Relaxed crystal structures

TmCuSi (P63/mmc), relaxed in r2SCAN:
{"group": "P6_3/mmc", "cell": {"a": 4.075, "c": 7.399}, "sites": [["Tm", "2a", 0, 0, 0], ["Cu", "2c", "1/3", "2/3", 0.25], ["Si", "2d", "1/3", "2/3", 0.75]]}

SrBeSi (Imma), relaxed in r2SCAN:
{"group": "Imma", "cell": {"a": 9.418, "b": 3.932, "c": 7.101}, "sites": [["Sr", "4d", 0.25, 0.25, 0.75], ["Si", "4e", 0, 0.25, 0.0976], ["Be", "4e", 0, 0.25, 0.4155]]}
